Relaxed point defects in SbVO5 (C2/c)

Each is one defect in a periodic cell, named by the atoms that it adds and removes. Nearby atoms may have rearranged, and its site needn't be the most stable one. Unless it was free, the lattice is the bulk crystal's, which may come from another functional.

One V vacancy (O50Sb10V9, net moment 1 μB), relaxed in r2SCAN+U:
69
Lattice="7.417 3.8907 -6.3724 -3.563 7.7813 6.4025 -2.9811 7.7813 19.2678" pbc="T T T"
O 6.406 5.55 -4.089
O 4.766 4.531 -1.713
V 4.714 8.708 -1.611
O 4.179 9.708 -0.364
Sb 3.906 3.994 -0.051
Sb 3.762 11.607 0.133
O 3.668 5.914 0.422
O 1.705 7.837 0.957
V 2.985 6.914 1.633
O 2.917 10.685 1.615
O 0.504 4.019 1.827
O -0.671 4.241 2.273
O 4.188 7.9 2.393
O 2.392 5.863 2.807
Sb 2.106 11.626 3.097
O 1.646 9.712 3.603
O 3.785 11.544 4.193
O -0.213 7.737 4.268
O 1.109 4.462 4.746
V 1.058 8.723 4.818
O 5.184 8.309 5.014
O -1.462 3.81 5.367
O 2.305 7.678 5.446
O 0.542 9.804 6.002
Sb 0.242 3.876 6.372
Sb 3.971 7.744 6.372
O -0.102 5.808 6.794
O 3.971 9.655 6.896
O 2.118 11.727 7.248
O -1.892 7.823 7.472
V -0.617 6.843 8.036
V 3.275 10.755 8.02
O -0.451 11.176 8.004
O 0.705 7.823 8.554
O 2.596 9.742 9.207
O -1.147 5.811 9.289
Sb -1.461 11.653 9.587
Sb 2.335 7.81 9.667
O -1.749 9.7 9.992
O 2.077 13.612 10.088
O 0.207 11.605 10.647
O 1.373 8.387 11.234
V -2.408 8.681 11.187
V 1.458 12.569 11.287
O -1.196 7.713 11.908
O 2.644 11.532 11.908
O -3.034 9.732 12.377
O 0.841 13.634 12.492
Sb 0.532 7.803 12.884
O 0.23 9.735 13.265
O -1.602 11.772 13.772
O 3.579 13.323 13.753
O -4.22 11.078 14.392
V -0.366 10.794 14.451
O -0.113 15.015 14.532
O 0.91 11.761 15.027
O -2.998 7.932 15.077
O -0.969 9.787 15.701
Sb -5.029 11.648 16.045
Sb -1.316 7.869 16.111
O -1.523 13.653 16.432
O -3.292 11.566 16.99
O 0.445 15.507 17.094
V -2.113 12.621 17.656
O -2.222 8.424 17.758
O -0.828 11.7 18.298
O -2.754 13.658 18.837
O -3.912 15.059 20.925
O -5.218 13.718 22.835
